Relaxed structures: amorphous SiO2/HfO2 with an oxide layer of 75% Cs and 25% Sm

Each slab has the added oxide between SiO2 below and HfO2 above. Learned potentials melted, quenched and relaxed it. DFT then relaxed only its middle, for up to 12 steps.

A slab (Cs6Hf24O102Si24Sm2), relaxed in r2SCAN:
158
Lattice="10.5 0 0 0 10.5 0 0 0 30" pbc="T T F"
O 3.55 8.438 5.102
O 6.117 7.909 5.164
O 8.722 7.001 5.335
O 0.806 8.001 5.296
O 2.307 5.9 5.543
Si 2.321 7.546 5.724
O 5.354 0.035 5.761
O 6.654 5.325 5.804
Si 4.986 8.916 5.789
Si 7.18 6.887 5.894
O 6.625 2.439 6.166
Si 10.06 7.42 6.2
O 7.717 10.283 6.63
Si 6.469 0.862 6.686
O 0.992 3.598 6.737
Si 6.401 3.985 6.747
Si 1.484 5.181 6.792
O 0.138 6.085 6.961
O 4.889 4.062 7.316
O 2.421 7.739 7.339
O 9.618 8.591 7.252
O 7.299 7.582 7.38
O 4.834 8.659 7.395
Si 8.091 9.01 7.617
O 7.447 4.266 7.946
O 2.571 5.163 8.018
Si 1.266 2.675 8.072
O 0.709 1.144 8.184
Si 3.432 8.661 8.189
O 2.777 10.134 8.182
O 6.251 1.048 8.311
O 2.889 2.609 8.263
Si 3.678 4.028 8.383
Si 1.506 0.063 9.087
O 7.679 9.494 9.115
O 0.699 3.561 9.295
Si 7.591 4.63 9.489
O 8.949 5.526 9.545
O 3.707 8.127 9.649
O 0.686 9.237 9.554
Si 6.804 0.28 9.668
O 4.18 4.263 9.916
O 6.354 5.649 9.9
O 1.886 0.741 10.495
O 7.705 3.418 10.506
O 5.532 10.382 10.611
O 7.812 1.017 10.669
Si 5.108 5.227 10.842
Si 0.638 3.612 10.895
Si 9.48 5.927 10.991
O 9.799 7.492 10.986
Si 0.522 8.537 11.005
Si 3.453 7.823 11.192
O 9.975 2.634 11.321
O 0.339 5.129 11.398
O 1.853 7.703 11.443
O 4.213 6.433 11.47
O 2.005 3.111 11.626
Si 8.443 2.175 11.658
Si 2.209 1.511 11.87
O 8.351 5.653 12.127
O 3.978 9.013 12.145
Si 4.829 10.44 12.106
O 3.757 1.202 12.173
O 5.772 4.572 12.172
O 0.123 9.524 12.177
O 9.024 1.004 12.826
Si 7.284 4.617 12.844
O 7.78 3.07 12.917
Cs 7.66 8.635 12.92
O 1.269 1.087 13.126
Si 10.353 0.222 13.269
O 5.71 0.076 13.394
O 7.153 5.144 14.332
Cs 0.48 6.629 14.324
Cs 5.085 2.678 14.428
O 10.168 10.035 14.691
O 4.787 6.268 15.612
O 8.57 7.392 15.636
Cs 3.661 9.002 15.723
Hf 6.819 6.424 15.927
Cs 9.25 2.9 16.3
Sm 9.689 9.135 16.733
O 6.304 8.043 17.123
O 6.621 4.914 17.176
O 1.03 8.036 17.22
Sm 4.284 5.116 17.387
O 0.318 0.507 17.48
Cs 6.274 0.854 17.783
O 5.047 3.359 18.623
O 8.244 9.368 18.712
O 2.54 2.807 18.901
O 2.735 6.012 18.897
Hf 1.26 1.106 19.042
O 0.038 2.888 18.97
O 7.87 2.896 18.975
Hf 6.757 7.89 19.02
O 0.208 6.061 19.059
O 5.349 6.229 19.111
O 7.962 6.203 19.065
Hf 1.467 7.777 19.111
O 2.391 9.748 19.061
Hf 6.686 4.469 19.32
Hf 1.216 4.405 19.561
O 5.236 8.706 19.973
O 4.935 0.98 20.172
O 10.402 8.211 20.312
O 10.322 0.783 20.379
Hf 4.031 2.712 20.399
Hf 9.111 2.656 20.504
Hf 3.989 6.095 20.612
Hf 9.279 6.254 20.561
Hf 8.984 9.772 20.567
Hf 3.777 9.894 20.569
O 5.189 4.412 20.879
O 2.759 7.847 20.931
O 7.903 0.969 21.041
O 2.534 1.107 21.005
O 10.369 4.439 20.986
O 2.643 4.52 21.017
O 7.897 4.51 21.024
O 7.869 7.962 21.011
O 3.782 2.74 22.676
O 9.031 2.737 22.674
O 3.783 6.229 22.674
O 9.031 6.234 22.674
O 3.785 9.73 22.67
O 9.038 9.732 22.674
O 1.252 2.733 22.865
O 6.503 2.734 22.868
O 1.253 6.232 22.865
O 6.504 6.232 22.87
O 1.258 9.733 22.872
O 6.508 9.731 22.863
Hf 2.369 0.984 23.155
Hf 7.621 0.984 23.15
Hf 2.372 4.484 23.157
Hf 7.621 4.483 23.157
Hf 2.372 7.981 23.152
Hf 7.624 7.982 23.156
Hf 5.034 2.733 24.261
Hf 10.283 2.733 24.259
Hf 5.035 6.231 24.262
Hf 10.286 6.232 24.259
Hf 5.037 9.73 24.254
Hf 10.285 9.732 24.261
O 3.738 0.985 24.626
O 8.986 0.986 24.627
O 3.739 4.49 24.635
O 8.99 4.49 24.632
O 3.741 7.983 24.624
O 8.992 7.985 24.631
O 0.928 0.984 24.684
O 6.179 0.98 24.675
O 0.933 4.48 24.682
O 6.183 4.479 24.686
O 0.934 7.98 24.682
O 6.184 7.984 24.683

A slab (Cs6Hf24O102Si24Sm2), relaxed in r2SCAN:
158
Lattice="10.5 0 0 0 10.5 0 0 0 30" pbc="T T F"
O 10.174 3.996 5.046
O 0.719 6.55 5.114
O 10.313 9.225 5.207
O 7.575 3.194 5.348
O 9.475 1.37 5.438
O 2.319 4.42 5.425
O 6.128 1.006 5.524
O 4.923 3.544 5.699
Si 0.816 5 5.679
Si 9.132 2.937 5.755
Si 0.765 8.012 5.818
O 2.261 8.677 5.878
Si 6.217 2.586 6.025
O 4.152 6.164 5.967
Si 10.264 0.127 6.091
O 5.412 8.695 6.101
Si 3.755 4.588 6.198
O 3.888 0.28 6.278
O 1.303 0.606 6.307
Si 5.433 10.312 6.419
Si 2.505 10.096 6.68
Si 4.936 7.294 6.843
O 0.504 5.069 7.277
O 6.242 6.45 7.291
O 9.269 3.171 7.359
O 0.287 7.834 7.362
O 9.679 10.195 7.554
O 6.409 2.52 7.651
O 8.171 8.088 7.712
O 3.454 4.271 7.761
O 6.099 10.469 7.901
Si 9.75 4.507 8.144
O 4.032 7.667 8.148
Si 9.619 8.668 8.112
O 8.523 5.543 8.27
Si 7.463 6.754 8.283
O 2.544 9.824 8.272
Si 6.594 1.3 8.712
Si 3.266 8.667 9.153
Si 3.233 4.199 9.346
O 8.036 1.295 9.437
O 10.24 4.241 9.627
O 9.903 8.637 9.679
O 6.996 7.053 9.802
O 5.524 1.392 9.941
O 2.179 2.986 9.855
O 2.166 5.348 9.857
O 2.163 8.011 10.14
O 4.424 9.225 10.13
O 4.553 4.23 10.269
Si 1.135 4.168 10.377
Si 8.544 1.514 10.988
Si 9.646 9.218 11.157
O 9.602 0.319 11.292
O 9.277 2.819 11.431
Si 7.267 7.392 11.385
Si 5.619 1.279 11.553
O 8.16 8.768 11.577
Si 1.89 8.039 11.738
Si 4.688 8.975 11.706
O 7.181 1.526 11.942
Si 4.686 3.973 11.902
O 0.932 4.244 11.978
O 5.766 7.801 11.967
O 0.485 8.828 12.02
O 4.557 2.344 12.146
O 8.125 6.296 12.115
O 5.231 10.383 12.264
O 3.215 8.752 12.402
O 6.056 4.43 12.487
O 1.74 6.647 12.492
O 3.427 4.62 12.681
Sm 8.204 4.229 12.761
Si 1.926 5.123 12.959
Cs 1.584 1.38 13.166
O 1.478 4.874 14.451
O 8.856 3.861 14.811
Hf 0.088 4.101 15.695
O 0.623 2.369 16.154
Cs 8.664 0.775 16.338
O 10.274 5.244 17.27
Cs 7.264 4.388 17.702
Cs 4.638 8.309 17.739
O 9.831 8.537 17.651
Hf 10.318 6.763 18.549
Cs 1.711 10.449 18.498
O 7.005 9.924 18.624
O 1.791 7.269 18.794
Cs 2.149 3.634 18.946
O 8.235 6.9 19.159
Hf 8.79 9.275 19.199
O 6.34 2.088 19.517
O 9.569 0.497 19.685
O 4.351 0.424 20.1
O 0.408 5.606 20.248
O 5.507 8.19 20.325
O 10.346 8.265 20.328
Hf 6.258 0.154 20.387
O 5.966 5.029 20.483
O 8.704 4.02 20.664
Hf 6.949 6.811 20.752
Hf 1.709 7.31 20.813
O 1.348 1.393 20.872
Hf 7.033 3.06 21.016
O 7.855 8.945 21.078
O 3.327 3.453 21.446
O 2.634 8.987 21.439
O 3.353 6.43 21.465
O 7.807 1.319 21.558
Hf 10.035 1.321 21.58
Sm 3.299 1.255 21.885
Hf 9.916 4.977 21.901
Hf 4.5 4.841 22.021
Hf 4.432 8.371 22.017
O 8.447 6.499 22.058
Hf 9.445 8.344 22.151
O 5.416 10.109 22.408
O 0.111 3.186 22.484
O 5.689 6.735 22.543
O 0.476 6.825 22.513
O 10.456 10.104 22.512
O 5.786 3.278 22.559
O 4.352 1.435 24.163
O 9.603 1.437 24.168
O 4.343 4.921 24.166
O 9.593 4.921 24.168
O 4.35 8.425 24.165
O 9.602 8.425 24.166
O 1.626 1.427 24.358
O 6.877 1.43 24.36
O 1.62 4.923 24.362
O 6.869 4.929 24.367
O 1.627 8.421 24.354
O 6.872 8.426 24.361
Hf 0.513 10.174 24.648
Hf 5.762 10.179 24.649
Hf 0.503 3.174 24.653
Hf 5.756 3.178 24.653
Hf 0.508 6.672 24.65
Hf 5.756 6.676 24.653
Hf 3.094 1.426 25.745
Hf 3.089 4.921 25.75
Hf 3.092 8.422 25.745
Hf 8.343 8.426 25.747
Hf 8.345 1.429 25.75
Hf 8.34 4.926 25.753
O 4.38 3.175 26.124
O 9.63 3.177 26.129
O 4.381 6.674 26.12
O 9.633 6.674 26.119
O 4.384 10.178 26.114
O 9.636 10.178 26.114
O 1.938 3.173 26.179
O 7.189 3.177 26.182
O 1.941 6.675 26.178
O 7.191 6.681 26.183
O 1.945 10.172 26.173
O 7.196 10.178 26.176

A slab (Cs6Hf24O102Si24Sm2), relaxed in r2SCAN:
158
Lattice="10.5 0 0 0 10.5 0 0 0 30" pbc="T T F"
O 3.506 0.895 5.07
O 6.03 0.002 5.197
O 0.724 1.404 5.221
O 8.492 1.073 5.298
O 3.828 8.836 5.509
Si 4.524 10.298 5.733
Si 2.151 1.126 5.953
Si 7.138 0.727 6.143
Si 9.848 1.529 6.078
O 7.426 4.479 6.127
O 1.508 7.546 6.071
O 4.62 3.964 6.182
O 1.972 4.996 6.279
O 9.909 5.659 6.361
O 9.697 3.078 6.484
Si 2.565 8.672 6.553
O 6.497 2.115 6.714
Si 0.924 6.165 6.745
O 1.912 10.171 6.675
O 2.488 2.455 6.849
Si 6.124 3.7 6.785
Si 3.104 3.962 6.85
Si 8.919 4.444 6.832
O 7.571 10.186 7.327
O 4.598 0.019 7.371
O 9.974 0.565 7.391
O 3.237 8.404 8.028
Si 8.942 10.105 8.209
O 6.092 4.233 8.329
O 3.309 4.565 8.315
O 0.801 6.593 8.314
O 9.435 8.549 8.443
O 8.658 4.427 8.451
Si 4.135 9.627 8.656
O 6.954 6.673 8.83
Si 7.27 5.084 9.08
Si 10.268 7.42 9.287
O 5.407 8.885 9.353
O 8.588 0.325 9.627
O 3.304 10.496 9.697
O 3.055 2.585 9.944
Si 3.383 4.166 9.903
Si 6.434 7.771 9.948
O 9.366 6.369 10.194
O 7.704 8.593 10.536
O 7.216 4.711 10.641
Si 3.044 1.192 10.747
O 0.365 8.096 10.651
O 4.677 4.545 10.754
O 2.177 4.851 10.776
Cs 9.885 3.186 10.887
Si 8.198 10.055 11.033
O 5.784 6.884 11.13
O 1.557 0.992 11.372
Si 5.936 5.287 11.529
O 6.819 0.159 11.726
Si 9.917 7.079 11.654
O 2.746 7.284 11.658
O 4.323 1.253 11.777
O 9.587 10.245 11.86
Si 2.049 5.871 12.027
O 4.349 9.278 12.219
O 0.459 5.951 12.279
Si 5.322 0.105 12.432
Si 0.588 0.201 12.502
Si 2.975 8.531 12.65
O 8.991 7.592 12.784
O 1.64 9.44 12.862
O 6.11 5.022 13.046
O 2.698 5.425 13.468
O 0.195 1.141 13.686
O 5.545 0.271 13.998
Cs 4.466 3.165 14.23
O 3.304 7.909 14.155
Cs 6.982 7.152 14.691
Si 2.806 6.435 14.811
Cs 0.364 3.694 15.073
Cs 8.28 0.589 15.238
O 2.817 1.266 15.511
O 1.378 6.614 15.472
Sm 4.035 9.915 15.514
O 3.968 5.933 15.811
Sm 0.241 8.264 16.555
O 4.962 8.418 16.997
O 8.644 8.877 17.056
O 1.885 9.652 17.136
O 4.653 0.523 17.281
Hf 2.483 1.211 17.418
O 1.004 2.546 17.546
Cs 6.128 3.124 17.701
Hf 4.47 6.611 17.712
O 6.138 5.888 18.39
O 0.4 7.631 18.553
O 3.35 2.63 18.678
O 3.044 5.427 18.651
O 6.884 0.251 18.782
O 10.476 4.964 18.806
Hf 5.039 9.658 18.793
Hf 1.609 3.867 18.992
Hf 8.355 9.243 19
O 10.28 10.274 18.984
O 3.1 0.07 19.181
O 3.653 7.941 19.197
Hf 1.573 9.113 19.41
O 6.444 8.313 19.512
O 8.713 7.577 20.041
O 8.606 2.299 20.098
Hf 10.282 6.3 20.242
Hf 6.883 6.43 20.309
O 1.426 2.376 20.391
Hf 10.238 1.188 20.471
Hf 6.928 1.34 20.529
Hf 3.537 1.583 20.497
O 5.304 2.511 20.474
Hf 3.122 6.391 20.509
O 1.496 7.613 20.757
O 5.027 10.478 20.815
O 1.614 5.039 20.873
O 8.468 5.268 20.875
O 5.019 5.675 20.889
O 8.495 10.353 20.93
O 1.366 10.333 21
O 3.269 1.105 22.562
O 6.773 1.106 22.564
O 10.274 1.107 22.558
O 3.26 6.356 22.555
O 6.765 6.355 22.551
O 10.275 6.356 22.555
O 6.769 9.08 22.747
O 3.272 3.829 22.755
O 6.776 3.83 22.752
O 10.274 3.829 22.757
O 3.268 9.08 22.756
O 10.268 9.081 22.75
Hf 1.523 4.947 23.043
Hf 5.022 4.946 23.037
Hf 8.526 4.944 23.039
Hf 1.518 10.197 23.043
Hf 5.02 10.197 23.046
Hf 8.52 10.197 23.042
Hf 3.273 2.36 24.146
Hf 6.775 2.362 24.146
Hf 10.274 2.358 24.146
Hf 3.266 7.607 24.14
Hf 6.767 7.61 24.135
Hf 10.268 7.611 24.14
O 1.521 1.066 24.518
O 5.022 1.067 24.519
O 8.527 1.067 24.516
O 1.519 6.317 24.517
O 5.015 6.316 24.505
O 8.519 6.319 24.506
O 1.525 3.509 24.573
O 5.026 3.509 24.566
O 8.524 3.51 24.573
O 1.515 8.76 24.57
O 5.02 8.757 24.568
O 8.516 8.759 24.567

A slab (Cs6Hf24O102Si24Sm2), relaxed in r2SCAN:
158
Lattice="10.5 0 0 0 10.5 0 0 0 30" pbc="T T F"
O 4.682 3.587 5.188
O 3.889 1.062 5.272
O 7.399 4.626 5.3
O 5.248 6.187 5.265
O 4.439 8.883 5.362
O 2.062 2.992 5.625
O 0.279 1.008 5.704
Si 5.783 4.693 5.683
Si 3.622 2.554 5.911
O 9.86 3.636 5.876
O 9.553 6.292 6.034
O 8.658 9.953 5.961
Si 5.192 7.603 6.06
Si 4.602 10.347 6.069
O 6.201 0.14 6.237
Si 0.587 2.57 6.196
Si 8.778 4.847 6.2
O 6.732 8.081 6.337
O 0.325 8.695 6.471
Si 10.162 10.208 6.502
Si 7.301 9.563 6.739
Si 10.303 7.266 7.125
O 5.727 4.439 7.276
O 4.367 7.405 7.43
O 3.867 2.398 7.53
O 4.069 10.345 7.614
O 8.222 4.952 7.747
O 1.017 6.368 7.741
O 0.714 2.523 7.812
O 10.142 0.188 8.056
O 7.586 9.566 8.342
Si 6.739 4.906 8.433
O 9.318 7.638 8.369
Si 4.22 1.172 8.556
Si 10.347 1.604 8.823
Si 4.479 6.776 8.903
O 5.926 6.092 9.098
O 8.915 2.267 9.176
O 3.201 5.835 9.2
O 5.658 1.328 9.27
Si 1.591 6.186 9.287
Si 8.486 8.632 9.37
O 6.809 3.815 9.602
O 3.142 1.131 9.745
O 4.734 8.042 9.907
O 0.793 5.019 10.092
O 1.583 7.599 10.105
O 0.629 1.353 10.178
Si 8.04 3.054 10.284
O 7.419 7.776 10.28
O 9.416 9.406 10.445
Si 6.047 1.018 10.819
Si 6.022 8.402 10.84
O 6.387 9.97 10.942
O 8.905 4.176 11.046
Si 3.267 0.632 11.275
O 7.283 1.967 11.263
O 3.082 9.549 11.325
Si 10.445 4.631 11.483
Si 2.074 8.262 11.509
O 4.722 1.204 11.784
Si 0.625 1.61 11.759
O 0.471 3.168 12.068
Si 9.77 9.481 12.077
O 2.159 1.29 12.253
O 3.016 7.229 12.345
O 5.624 7.932 12.328
O 0.782 8.831 12.271
O 10.066 0.607 12.428
O 0.036 5.704 12.598
O 8.705 8.886 13.038
Cs 3.112 4.111 13.136
Si 4.364 7.476 13.283
Cs 7.819 6.205 13.397
O 4.825 6.134 14.028
O 4.052 8.452 14.519
Cs 6.926 9.83 14.96
Cs 2.399 0.19 15.218
O 3.232 5.042 15.831
Cs 0.202 6.1 15.792
Hf 4.209 6.806 16.022
O 6.063 7.327 16.493
Cs 6.503 3.351 16.862
O 1.069 3.539 16.871
O 2.663 7.834 16.893
O 8.834 8.318 16.974
O 3.679 2.311 17.247
Hf 2.837 4.157 17.557
O 8.991 1.182 17.852
O 1.288 0.84 18.037
O 9.032 4.129 18.026
Hf 7.373 7.527 18.023
Sm 10.384 9.597 18.042
O 4.13 5.926 18.08
Hf 10.44 2.672 18.244
O 6.762 5.604 18.603
Hf 3.136 1.21 18.797
O 1.725 5.576 18.799
Hf 2.8 7.517 18.829
O 3.519 9.636 18.841
O 6.716 9.229 18.938
O 5.509 1.027 19.03
Hf 7.709 0.635 19.336
O 2.115 2.936 19.366
O 1.04 8.257 19.442
O 8.733 6.871 19.459
O 4.74 3.627 19.634
Hf 8.562 4.768 19.879
Hf 5.19 5.583 19.939
O 9.26 9.976 19.926
O 7.423 2.599 20.046
O 4.605 7.629 20.035
O 10.219 3.356 20.113
Hf 5.063 9.606 20.179
Hf 1.502 4.52 20.502
Hf 5.546 2.256 20.75
O 3.823 0.793 20.87
Sm 9.861 7.975 20.933
O 3.29 5.451 21.016
O 10.359 5.658 21.047
O 6.651 0.303 21.103
O 6.874 5.354 21.066
O 1.646 4.12 22.66
O 5.144 4.12 22.66
O 8.64 4.122 22.663
O 1.655 9.371 22.657
O 5.157 9.37 22.661
O 8.651 9.372 22.657
O 1.648 1.4 22.85
O 5.149 1.398 22.857
O 8.648 1.402 22.854
O 1.649 6.649 22.854
O 5.151 6.649 22.857
O 8.65 6.65 22.855
Hf 3.398 0.286 23.14
Hf 6.899 0.285 23.143
Hf 10.398 0.287 23.136
Hf 3.399 5.536 23.141
Hf 6.898 5.535 23.145
Hf 10.398 5.536 23.143
Hf 1.646 2.871 24.244
Hf 5.145 2.873 24.246
Hf 8.645 2.872 24.247
Hf 1.652 8.124 24.242
Hf 5.154 8.123 24.247
Hf 8.652 8.123 24.244
O 3.394 4.171 24.618
O 6.889 4.168 24.621
O 10.391 4.168 24.617
O 3.403 9.422 24.618
O 6.904 9.419 24.619
O 10.401 9.419 24.609
O 3.393 1.728 24.666
O 6.897 1.725 24.671
O 10.398 1.724 24.667
O 3.401 6.979 24.666
O 6.903 6.976 24.672
O 10.402 6.977 24.671

A slab (Cs6Hf24O102Si24Sm2), relaxed in r2SCAN:
158
Lattice="10.5 0 0 0 10.5 0 0 0 30" pbc="T T F"
O 6.951 3.549 5.109
O 6.337 0.711 5.179
O 8.089 6.135 5.435
O 4.456 2.57 5.48
O 9.718 8.455 5.492
Si 6.037 2.273 5.62
O 1.895 8.942 5.643
O 7.079 8.586 5.661
O 0.237 0.528 5.786
Si 8.378 7.651 6.027
O 2.039 2.406 6.116
Si 7.242 4.876 6.081
Si 0.393 9.435 6.085
Si 6.135 9.835 6.1
O 3.613 6.975 6.17
O 4.548 9.423 6.15
O 5.799 5.492 6.475
Si 3.227 8.515 6.498
O 9.952 2.892 6.607
Si 0.662 1.818 6.692
Si 3.451 2.865 6.735
O 3.433 4.455 7.017
Si 4.321 5.8 7.041
O 6.229 2.314 7.218
O 8.01 4.345 7.426
O 8.595 7.397 7.614
O 6.647 10.227 7.598
O 0.296 9.447 7.698
Si 8.977 3.139 7.89
O 2.76 8.645 8.072
Si 6.831 1.205 8.219
O 3.767 2.085 8.153
O 0.946 1.65 8.303
O 8.358 1.677 8.321
O 4.397 6.359 8.537
Si 1.286 8.733 8.759
O 0.512 7.299 8.936
O 9.909 3.56 9.129
Si 9.297 7.248 9.086
Si 0.721 2.71 9.513
O 5.968 1.29 9.577
Si 4.395 1.723 9.574
O 1.978 3.696 9.68
O 8.842 5.856 9.757
O 3.449 0.539 10.031
O 6.228 5.273 10.088
Si 4.828 6.066 10.068
O 8.751 8.389 10.139
O 1.587 9.322 10.284
O 4.339 2.929 10.636
O 3.483 5.407 10.738
O 4.962 7.525 10.685
O 0.514 1.978 10.924
Si 3.05 3.879 10.899
Si 7.69 5.344 10.875
Si 2.703 10.182 11.153
O 8.085 4.02 11.604
Cs 8.525 1.024 11.673
Si 8.099 8.231 11.703
O 6.657 9.121 11.784
O 7.638 6.675 11.85
Si 5.183 8.441 11.966
O 3.886 9.431 11.957
Cs 0.616 6.337 12.124
O 2.31 3.342 12.246
O 2.084 0.614 12.326
Si 1.256 2.045 12.412
O 4.967 5.088 12.818
O 9.124 8.715 12.784
Cs 6.038 2.821 13.328
O 5.065 7.742 13.4
O 0.324 2.159 13.648
Si 4.875 6.176 13.925
O 3.441 6.167 14.754
O 6.139 6.017 15.006
Cs 3.924 9.719 15.655
Cs 9.27 8.798 15.834
Cs 9.656 3.391 15.976
Si 5.98 6.27 16.615
Hf 2.815 6.388 16.65
O 5.646 1.262 16.948
O 4.662 7.185 16.879
O 1.597 7.868 16.921
Sm 4.249 2.908 17.032
O 2.183 4.504 17.013
O 5.77 4.699 17.136
O 7.215 7.042 17.318
O 7.814 9.772 18.507
O 7.654 2.741 18.562
O 2.781 2.447 18.703
O 0.326 2.745 18.737
Hf 6.558 0.951 18.835
O 0.242 6.194 18.789
O 2.811 6.343 18.761
O 5.301 9.669 18.839
O 0.113 9.806 18.78
O 2.63 9.852 18.816
O 5.227 2.832 18.976
Hf 1.498 4.467 19.012
Hf 1.485 8.107 19.024
Hf 6.609 8.126 19.022
Hf 6.495 4.409 19.122
O 5.611 6.275 19.182
Hf 1.408 0.955 19.307
O 8.174 4.942 20.018
O 8.21 7.886 20.234
Sm 9.178 2.786 20.277
Hf 9.204 9.768 20.252
O 8.008 0.844 20.422
O 2.938 4.467 20.439
Hf 4.066 6.307 20.446
Hf 9.575 6.29 20.43
Hf 4.027 9.757 20.415
Hf 3.957 2.655 20.509
O 2.894 8.017 20.572
O 5.363 0.996 20.744
O 0.127 0.9 20.847
O 2.789 0.976 20.804
O 0.257 4.589 20.843
O 0.224 8.047 20.784
O 5.457 4.41 20.911
O 5.431 8.09 20.876
O 4.279 2.755 22.537
O 9.53 2.755 22.53
O 4.279 6.255 22.538
O 9.53 6.256 22.532
O 4.28 9.754 22.537
O 9.53 9.754 22.533
O 1.557 2.75 22.733
O 6.805 2.75 22.733
O 1.557 6.25 22.731
O 6.806 6.251 22.732
O 6.808 9.749 22.733
O 1.558 9.75 22.729
Hf 0.445 1 23.016
Hf 5.694 0.999 23.022
Hf 0.445 4.5 23.015
Hf 5.693 4.5 23.021
Hf 0.445 8 23.015
Hf 5.694 8 23.021
Hf 3.03 2.749 24.122
Hf 8.282 2.75 24.116
Hf 3.029 6.249 24.121
Hf 8.281 6.25 24.117
Hf 3.03 9.749 24.12
Hf 8.282 9.748 24.119
O 1.885 1 24.544
O 4.325 1.002 24.494
O 7.137 1 24.545
O 9.577 1.004 24.489
O 1.885 4.501 24.543
O 4.326 4.502 24.495
O 7.137 4.5 24.543
O 9.577 4.501 24.488
O 1.884 8 24.543
O 4.325 8.003 24.495
O 7.136 7.999 24.546
O 9.578 8.003 24.49

A slab (Cs6Hf24O102Si24Sm2), relaxed in r2SCAN:
158
Lattice="10.5 0 0 0 10.5 0 0 0 30" pbc="T T F"
O 7.549 8.555 5.097
O 10.416 8.448 5.234
O 9.002 6.321 5.278
O 5.518 10.246 5.441
O 6.22 2.295 5.628
Si 8.935 7.883 5.638
O 3.552 1.296 5.738
O 8.865 1.651 5.822
O 2.268 9.375 5.85
O 2.024 6.709 5.891
O 0.997 1.225 5.967
O 0.493 4.634 6.037
Si 5.123 1.172 6.119
O 8.237 4.099 6.088
Si 1.264 8.144 6.137
Si 6.49 9.203 6.176
Si 7.66 2.62 6.34
Si 9.44 5.14 6.306
Si 2.34 0.419 6.372
Si 10.136 1.412 6.792
Si 1.809 5.321 6.757
O 5.609 8.139 7.031
O 3.163 4.462 7.059
O 8.773 8.165 7.246
O 7.305 10.165 7.224
O 9.89 0.076 7.67
O 0.75 8.021 7.686
O 5.156 1.197 7.756
O 10.246 2.674 7.82
O 9.471 5.821 7.784
O 7.465 2.416 7.944
Si 8.641 9.618 7.948
O 2.434 0.303 7.982
O 1.423 5.681 8.31
O 5.323 3.706 8.457
Si 4.047 4.688 8.451
O 4.529 6.225 8.463
Si 0.167 6.698 8.483
Si 5.025 7.752 8.507
Si 6.013 2.256 8.653
O 3.753 8.69 8.924
Si 2.873 10.012 9.311
Si 10.282 2.884 9.466
O 6.267 7.704 9.537
O 8.363 9.38 9.517
O 1.364 2.804 9.828
O 3.372 4.484 9.888
O 9.724 4.307 10.049
O 10.412 6.828 10.06
O 3.69 0.644 10.167
O 6.215 1.858 10.182
O 1.631 9.548 10.21
O 9.52 1.769 10.347
Si 7.238 8.646 10.443
Si 2.241 3.771 10.773
Si 10.338 5.499 11.035
O 6.165 9.757 10.962
Si 6.306 0.789 11.422
Cs 6.617 4.71 11.369
O 1.309 4.895 11.479
O 7.868 7.8 11.606
Si 3.483 1.225 11.669
O 3.083 2.813 11.787
Si 1.255 9.648 11.818
Si 9.398 1.166 11.871
O 10.191 10.213 11.855
O 7.758 0.954 12.069
O 4.987 1.121 12.343
O 9.393 5.821 12.267
O 2.297 0.394 12.357
O 1.496 8.431 12.738
Si 8.415 7.017 13.007
O 9.869 1.791 13.241
Cs 4.173 7.833 13.362
O 7.167 6.268 13.636
O 9.274 8.01 13.886
Sm 9.594 10.155 14.47
Cs 2.537 2.091 14.994
O 7.553 10.069 15.155
O 4.754 8.132 16.164
O 0.248 0.435 16.257
O 4.998 0.612 16.337
Cs 6.255 5.536 16.402
Hf 6.189 9.495 16.419
Cs 9.906 7.441 16.767
Cs 8.551 2.416 17.066
O 7.235 8.276 17.602
O 2.77 9.852 17.569
O 1.984 6.719 17.702
O 2.727 2.047 17.817
Hf 3.459 7.925 17.888
Hf 1.146 0.4 18.021
Hf 4.444 0.844 18.206
O 6.457 1.217 18.518
O 4.803 6.572 18.714
O 5.013 9.371 18.926
O 10.473 9.591 18.873
O 0.605 2.155 19.158
O 9.681 5.86 19.165
O 4.604 2.55 19.409
Hf 6.52 7.846 19.409
Hf 2.655 2.66 19.756
O 6.869 5.901 19.922
Sm 1.307 6.279 19.866
O 2.827 8.076 19.926
O 2.938 0.591 20.022
O 8.143 3.45 20.159
O 2.983 4.663 20.168
Hf 6.487 2.027 20.343
O 8.292 0.859 20.51
O 8.039 8.275 20.486
Hf 4.789 5.621 20.585
Hf 9.757 2.236 20.721
Hf 8.693 5.361 20.681
Hf 9.623 9.411 20.681
Hf 3.953 9.488 20.784
O 5.471 0.479 21.184
O 5.673 3.984 21.228
O 0.041 4.155 21.167
O 0.183 7.721 21.199
O 5.242 7.667 21.156
O 0.278 0.559 21.27
O 4.168 2.342 22.827
O 9.42 2.345 22.817
O 4.169 5.839 22.827
O 9.42 5.837 22.817
O 4.173 9.338 22.825
O 9.423 9.337 22.817
O 1.447 2.333 23.019
O 6.694 2.337 23.022
O 1.448 5.833 23.021
O 6.697 5.836 23.023
O 1.45 9.334 23.016
O 6.697 9.336 23.018
Hf 0.338 0.583 23.301
Hf 5.585 0.586 23.311
Hf 0.334 4.084 23.304
Hf 5.582 4.087 23.312
Hf 0.337 7.582 23.302
Hf 5.586 7.587 23.311
Hf 2.918 2.332 24.411
Hf 8.172 2.337 24.405
Hf 2.919 5.832 24.411
Hf 8.173 5.835 24.406
Hf 2.92 9.332 24.409
Hf 8.174 9.335 24.403
O 1.773 0.581 24.832
O 4.215 0.586 24.782
O 7.028 0.586 24.832
O 9.467 0.589 24.771
O 1.772 4.081 24.834
O 4.213 4.087 24.785
O 7.026 4.086 24.835
O 9.466 4.089 24.778
O 1.773 7.584 24.833
O 4.215 7.585 24.782
O 7.027 7.588 24.833
O 9.468 7.585 24.773
